Relaxed surfaces of Fe6Ni16Si7 (Fm-3m)

Miller indices refer to the conventional cell with roughly a = 11.0 Å. A slab's termination, or an adsorbate's site, needn't be the most stable one. Unless it was free, the lattice is the bulk crystal's, which may come from another functional.

A (111) slab (12 Fe, 32 Ni and 14 Si atoms, net moment 43.3 μB), relaxed in r2SCAN with the first 22 atoms held:
58
Lattice="7.7372 0 0 -3.8686 6.7007 0 0 0 25.5972" pbc="T T F"
Si 3.869 0 10.972
Si -1.934 3.35 10.972
Si 1.934 3.35 10.972
Ni 3.869 2.234 11.901
Ni 0 2.912 12.002
Ni -1.347 5.245 12.002
Ni 1.347 5.245 12.002
Fe 1.516 0.875 12.21
Fe 6.221 0.875 12.21
Fe 3.869 4.95 12.21
Ni 3.869 0.131 13.387
Ni 2.048 3.285 13.387
Ni 5.689 3.285 13.387
Ni 0 0 14.061
Si 0 2.234 14.131
Si 3.869 2.234 14.131
Si -1.934 5.584 14.131
Si 1.934 5.584 14.131
Ni 0 4.467 14.201
Ni 2.048 1.182 14.874
Ni 5.689 1.182 14.874
Ni 3.869 4.336 14.874
Ni 0 2.259 7.307
Ni -1.912 5.571 7.307
Ni 1.912 5.571 7.307
Si 0 4.467 7.609
Si 1.932 1.115 7.769
Si 5.806 1.115 7.769
Si 3.869 4.47 7.769
Ni 3.869 2.234 7.868
Ni 0 0 8.137
Ni -1.817 3.418 8.536
Ni 1.817 3.418 8.536
Ni 0 6.565 8.536
Fe 0 1.747 9.824
Fe -2.355 5.827 9.824
Fe 2.355 5.827 9.824
Ni 2.518 1.454 9.943
Ni 5.219 1.454 9.943
Ni 3.869 3.793 9.943
Ni 0 4.467 9.98
Fe -1.554 3.57 16.02
Fe 1.554 3.57 16.02
Fe 0 6.262 16.02
Ni 0 1.476 16.226
Ni -2.59 5.963 16.226
Ni 2.59 5.963 16.226
Ni 3.869 2.234 16.408
Si 1.939 1.119 17.367
Si 5.798 1.119 17.367
Si 3.869 4.462 17.367
Fe 0 3.001 18.015
Fe -1.269 5.2 18.015
Fe 1.269 5.2 18.015
Ni 0 0 18.181
Ni 3.869 0.646 18.375
Ni 2.494 3.027 18.375
Ni 5.244 3.027 18.375

A (110) slab (18 Fe, 48 Ni and 21 Si atoms, net moment 65.8 μB), relaxed in r2SCAN with the first 39 atoms held:
87
Lattice="7.7372 0 0 0 10.9421 0 0 0 25.915" pbc="T T F"
Si 1.934 2.736 10.52
Si 5.803 2.736 10.52
Si 1.934 8.207 10.52
Si 5.803 8.207 10.52
Ni 3.869 1.287 10.634
Ni 3.869 9.655 10.634
Fe 2.353 5.471 10.939
Fe 5.385 5.471 10.939
Ni 0 1.783 11.108
Ni 0 9.159 11.108
Si 0 0 12.455
Si 3.869 0 12.455
Ni 2.048 1.287 12.455
Ni 5.689 1.287 12.455
Fe 3.869 3.327 12.455
Ni 1.347 3.688 12.455
Ni 6.39 3.688 12.455
Si 0 5.471 12.455
Ni 1.347 7.254 12.455
Ni 6.39 7.254 12.455
Fe 3.869 7.615 12.455
Ni 2.048 9.655 12.455
Ni 5.689 9.655 12.455
Ni 0 1.783 13.801
Ni 0 9.159 13.801
Fe 2.353 5.471 13.97
Fe 5.385 5.471 13.97
Ni 3.869 1.287 14.275
Ni 3.869 9.655 14.275
Si 1.934 2.736 14.389
Si 5.803 2.736 14.389
Si 1.934 8.207 14.389
Si 5.803 8.207 14.389
Ni 0 4.184 14.502
Ni 0 6.759 14.502
Fe 1.516 0 14.807
Fe 6.221 0 14.807
Ni 3.869 3.688 14.976
Ni 3.869 7.254 14.976
Fe 1.246 0 7.839
Fe 6.492 0 7.839
Si 0 5.471 8.354
Si 3.869 0 8.578
Ni 2.549 1.868 8.557
Ni 5.189 1.868 8.557
Si 3.869 5.471 8.558
Ni 2.549 9.075 8.557
Ni 5.189 9.075 8.557
Fe 0 2.193 8.706
Ni 1.844 4.232 8.688
Ni 5.893 4.232 8.688
Ni 1.844 6.71 8.688
Ni 5.893 6.71 8.688
Fe 0 8.749 8.706
Ni 3.869 3.677 9.937
Ni 3.869 7.265 9.937
Fe 1.535 0 10.167
Fe 6.202 0 10.167
Ni 0 4.21 10.379
Ni 0 6.732 10.379
Si 3.869 0 16.262
Ni 2.559 1.813 16.288
Ni 5.178 1.813 16.288
Fe 0 1.9 16.295
Ni 1.83 4.176 16.339
Ni 5.908 4.176 16.339
Ni 1.83 6.766 16.339
Ni 5.908 6.766 16.339
Fe 0 9.042 16.295
Ni 2.559 9.129 16.288
Ni 5.178 9.129 16.288
Si 3.869 5.471 16.395
Si 0 5.471 16.508
Ni 3.869 3.566 17.634
Ni 3.869 7.377 17.634
Fe 1.707 0 17.686
Fe 6.03 0 17.686
Ni 0 3.716 17.997
Ni 0 7.226 17.997
Ni 3.869 1.204 18.329
Si 1.918 2.588 18.3
Si 5.819 2.588 18.3
Si 1.918 8.355 18.3
Si 5.819 8.355 18.3
Ni 3.869 9.738 18.329
Ni 0 1.299 18.687
Ni 0 9.643 18.687

A (100) slab (12 Fe, 32 Ni and 14 Si atoms, net moment 44 μB), relaxed in r2SCAN:
58
Lattice="7.7372 0 0 0 7.7372 0 0 0 25.0821" pbc="T T F"
Si 5.555 2.183 7.442
Si 2.183 5.555 7.442
Ni 3.533 1.505 8.045
Ni 1.505 3.533 8.045
Ni 6.232 4.205 8.045
Ni 4.205 6.232 8.045
Ni 5.775 0.198 8.522
Ni 7.539 1.962 8.522
Ni 0.198 5.775 8.522
Ni 1.962 7.539 8.522
Fe 3.869 3.869 8.577
Si 0 0 9.592
Si 3.869 0 9.741
Si 0 3.869 9.741
Fe 2.297 2.297 9.933
Fe 5.44 5.44 9.933
Fe 5.327 2.41 9.97
Fe 2.41 5.327 9.97
Ni 5.959 0.015 11.074
Ni 7.723 1.778 11.074
Ni 0.015 5.959 11.074
Ni 1.778 7.723 11.074
Ni 3.862 1.289 11.606
Ni 1.289 3.862 11.606
Ni 6.449 3.876 11.606
Ni 3.876 6.449 11.606
Fe 3.869 3.869 11.921
Si 1.925 1.925 12.532
Si 5.794 1.943 12.55
Si 1.943 5.794 12.55
Si 5.812 5.812 12.532
Fe 0 0 13.161
Ni 5.157 0.007 13.476
Ni 7.73 2.58 13.476
Ni 0.007 5.157 13.476
Ni 2.58 7.73 13.476
Ni 3.854 2.09 14.009
Ni 2.09 3.854 14.009
Ni 5.647 3.883 14.009
Ni 3.883 5.647 14.009
Fe 1.459 1.459 15.112
Fe 6.166 1.571 15.149
Fe 1.571 6.166 15.149
Fe 6.279 6.279 15.112
Si 3.869 0 15.341
Si 0 3.869 15.341
Si 3.869 3.869 15.49
Fe 0 0 16.505
Ni 3.671 1.906 16.56
Ni 1.906 3.671 16.56
Ni 5.831 4.067 16.56
Ni 4.067 5.831 16.56
Ni 5.374 0.336 17.037
Ni 7.401 2.364 17.037
Ni 0.336 5.374 17.037
Ni 2.364 7.401 17.037
Si 1.686 1.686 17.64
Si 6.051 6.051 17.64
